Relaxed surfaces of Sn2Pb2As3 (R-3m)

Miller indices refer to the conventional cell with roughly a = 4.2 Å, c = 37.5 Å. A slab's termination, or an adsorbate's site, needn't be the most stable one. Unless it was free, the lattice is the bulk crystal's, which may come from another functional.

A (0001) slab (3 As, 2 Pb and 2 Sn atoms), relaxed in r2SCAN+rVV10:
7
Lattice="4.1411 0 0 -2.0705 3.5863 0 0 0 24.6388" pbc="T T F"
Sn 0 0 7.164
As 0 2.391 8.515
Pb 2.071 1.195 10.631
As 0 0 12.319
Pb 0 2.391 14.008
As 2.071 1.195 16.124
Sn 0 0 17.474

A (10-17) slab (12 As, 8 Pb and 8 Sn atoms), relaxed in r2SCAN+rVV10:
28
Lattice="4.1411 0 0 -2.0705 15.0541 0 0 0 23.6457" pbc="T T F"
As 2.071 3.009 7.118
As 2.07 7.535 7.313
Pb 0.001 1.091 7.368
Pb 0.001 5.161 7.404
As 0.002 13.579 7.462
Sn -0.001 9.235 7.688
Sn 2.073 11.853 7.712
Pb 2.071 3.04 10.015
Sn 0.001 13.82 10.166
As 0 0.567 10.338
As 0 5.063 10.259
Pb 2.07 7.09 10.274
As 0.001 9.485 10.402
Sn 2.071 11.204 10.636
Sn 0 0.963 13.009
As 2.07 2.681 13.244
As 2.071 11.6 13.308
Pb 0.001 5.077 13.372
As 2.07 7.103 13.386
Sn -0.001 13.4 13.48
Pb -0.001 9.127 13.63
Sn -0.002 0.314 15.933
Sn 2.072 2.932 15.958
Pb 2.069 7.005 16.241
As -0.002 13.642 16.184
As 0.001 4.631 16.332
Pb 2.069 11.076 16.278
As -0.001 9.158 16.528

A (1 0 -1 10) slab (12 As, 8 Pb and 8 Sn atoms), relaxed in r2SCAN+rVV10:
28
Lattice="4.1411 0 0 0 17.3063 0 0 0 24.0719" pbc="T T F"
Sn 0 3.806 7.288
As 2.071 2.058 7.67
Pb 0 17.097 7.689
As 2.071 14.879 7.924
Pb 0 13.034 8.363
As 2.071 10.373 9.004
Sn 0 8.743 9.656
As 0 4.455 9.958
Sn 2.071 6.203 10.024
As 0 0.12 10.525
Pb 2.071 2.154 10.513
Pb 2.071 15.415 10.721
As 0 13.029 11.377
Sn 2.071 11.307 11.47
Sn 0 8.477 12.602
As 2.071 6.755 12.695
Pb 0 4.369 13.35
As 2.071 2.357 13.547
Pb 0 0.324 13.558
Sn 0 13.581 14.048
As 2.071 15.329 14.114
Sn 2.071 11.04 14.416
As 0 9.41 15.068
Pb 2.071 6.749 15.709
As 0 4.904 16.148
As 0 0.42 16.402
Pb 2.071 2.686 16.383
Sn 2.071 15.977 16.784

A (10-14) slab (12 As, 8 Pb and 8 Sn atoms), relaxed in r2SCAN+rVV10:
28
Lattice="4.1411 0 0 0 13.3965 0 0 0 27.5228" pbc="T T F"
Sn 0 3.268 7.72
As 2.071 5.021 7.885
Pb 0 7.491 8.352
As 2.071 9.464 8.574
Pb 0 11.481 9.147
As 2.071 0.378 9.903
Sn 0 2.025 10.437
Sn 2.071 4.739 10.556
As 0 6.444 11.143
Pb 2.071 8.894 11.375
As 0 10.897 11.954
Pb 2.071 12.811 12.605
As 0 1.814 13.118
Sn 2.071 3.501 13.664
Sn 0 6.055 13.858
As 2.071 7.743 14.405
Pb 0 10.142 14.918
As 2.071 12.056 15.569
Pb 0 0.662 16.148
As 2.071 3.112 16.38
Sn 0 4.817 16.967
Sn 2.071 7.531 17.086
As 0 9.178 17.62
Pb 2.071 11.472 18.376
As 0 0.093 18.949
Pb 2.071 2.065 19.171
As 0 4.536 19.638
Sn 2.071 6.288 19.803
